Relaxed crystal structures

HfRh6Zn5 (Cmmm), relaxed in r2SCAN:
{"group": "Cmmm", "cell": {"a": 4.291, "b": 12.8, "c": 6.063}, "sites": [["Hf", "2a", 0, 0, 0], ["Rh", "4l", 0, 0.5, 0.2588], ["Rh", "8n", 0, 0.1696, 0.2541], ["Zn", "2d", 0, 0, 0.5], ["Zn", "4i", 0, 0.3332, 0], ["Zn", "4j", 0, 0.3344, 0.5]]}

Rh3Pt5Zn4 (P4/mmm), relaxed in r2SCAN:
{"group": "P4/mmm", "cell": {"a": 2.781, "c": 21.946}, "sites": [["Rh", "1a", 0, 0, 0], ["Rh", "2h", 0.5, 0.5, 0.0822], ["Pt", "2g", 0, 0, 0.1719], ["Zn", "2h", 0.5, 0.5, 0.2533], ["Pt", "2g", 0, 0, 0.3361], ["Zn", "2h", 0.5, 0.5, 0.4179], ["Pt", "1b", 0, 0, 0.5]]}

RhPdZn2 (Fm-3m), relaxed in r2SCAN:
{"group": "Fm-3m", "cell": {"a": 6.005}, "sites": [["Rh", "4a", 0, 0, 0], ["Pd", "4b", 0.5, 0.5, 0.5], ["Zn", "8c", 0.25, 0.25, 0.25]]}

RhPtZn2 (P4/mmm), relaxed in r2SCAN:
{"group": "P4/mmm", "cell": {"a": 4.216, "c": 3.073}, "sites": [["Rh", "1a", 0, 0, 0], ["Pt", "1c", 0.5, 0.5, 0], ["Zn", "2e", 0, 0.5, 0.5]]}

Rh2Pt3Zn3 (Pmmm), relaxed in r2SCAN:
{"group": "Pmmm", "cell": {"a": 8.044, "b": 3.944, "c": 3.583}, "sites": [["Rh", "1a", 0, 0, 0], ["Rh", "1g", 0, 0.5, 0.5], ["Pt", "2k", 0.2539, 0.5, 0], ["Zn", "2j", 0.2409, 0, 0.5], ["Pt", "1b", 0.5, 0, 0], ["Zn", "1h", 0.5, 0.5, 0.5]]}

Rh2Pt3Zn3 (P2/m), relaxed in r2SCAN:
{"group": "P2/m", "cell": {"a": 4.585, "b": 2.779, "c": 9.122, "beta": 104.13}, "sites": [["Rh", "1a", 0, 0, 0], ["Rh", "1e", 0.5, 0.5, 0], ["Pt", "2m", 0.4706, 0, 0.2537], ["Zn", "2n", -0.0331, 0.5, 0.2435], ["Pt", "1c", 0, 0, 0.5], ["Zn", "1h", 0.5, 0.5, 0.5]]}

RhPdZn2 (P4/mmm), relaxed in r2SCAN:
{"group": "P4/mmm", "cell": {"a": 4.225, "c": 3.034}, "sites": [["Rh", "1a", 0, 0, 0], ["Pd", "1c", 0.5, 0.5, 0], ["Zn", "2e", 0, 0.5, 0.5]]}

Rh4Zn3Ge (Im-3m), relaxed in r2SCAN:
{"group": "Im-3m", "cell": {"a": 5.972}, "sites": [["Ge", "2a", 0, 0, 0], ["Zn", "6b", 0, 0.5, 0.5], ["Rh", "8c", 0.25, 0.25, 0.25]]}

Rh4Zn3Sn (R-3m), relaxed in r2SCAN:
{"group": "R-3m", "cell": {"a": 4.303, "c": 21.125}, "sites": [["Rh", "6c", 0, 0, 0.1241], ["Rh", "6c", 0, 0, 0.3746], ["Zn", "3a", 0, 0, 0], ["Zn", "6c", 0, 0, 0.2541], ["Sn", "3b", 0, 0, 0.5]]}

Rh4Zn3Si (R-3m), relaxed in r2SCAN:
{"group": "R-3m", "cell": {"a": 4.196, "c": 20.484}, "sites": [["Rh", "6c", 0, 0, 0.1293], ["Rh", "6c", 0, 0, 0.3806], ["Zn", "3a", 0, 0, 0], ["Zn", "6c", 0, 0, 0.2544], ["Si", "3b", 0, 0, 0.5]]}

Rh3PtZn3Ge (R3m), relaxed in r2SCAN:
{"group": "R3m", "cell": {"a": 4.243, "c": 20.85}, "sites": [["Rh", "3a", 0, 0, 0.1283], ["Rh", "3a", 0, 0, 0.8721], ["Rh", "3a", 0, 0, 0.3774], ["Pt", "3a", 0, 0, 0.6218], ["Zn", "3a", 0, 0, 0.0015], ["Zn", "3a", 0, 0, 0.253], ["Zn", "3a", 0, 0, 0.7463], ["Ge", "3a", 0, 0, 0.4973]]}

Rh4PtZn4Ge (R-3m), relaxed in r2SCAN:
{"group": "R-3m", "cell": {"a": 4.239, "c": 25.965}, "sites": [["Ge", "3a", 0, 0, 0], ["Rh", "6c", 0, 0, 0.0973], ["Zn", "6c", 0, 0, 0.201], ["Rh", "6c", 0, 0, 0.3024], ["Zn", "6c", 0, 0, 0.4019], ["Pt", "3b", 0, 0, 0.5]]}
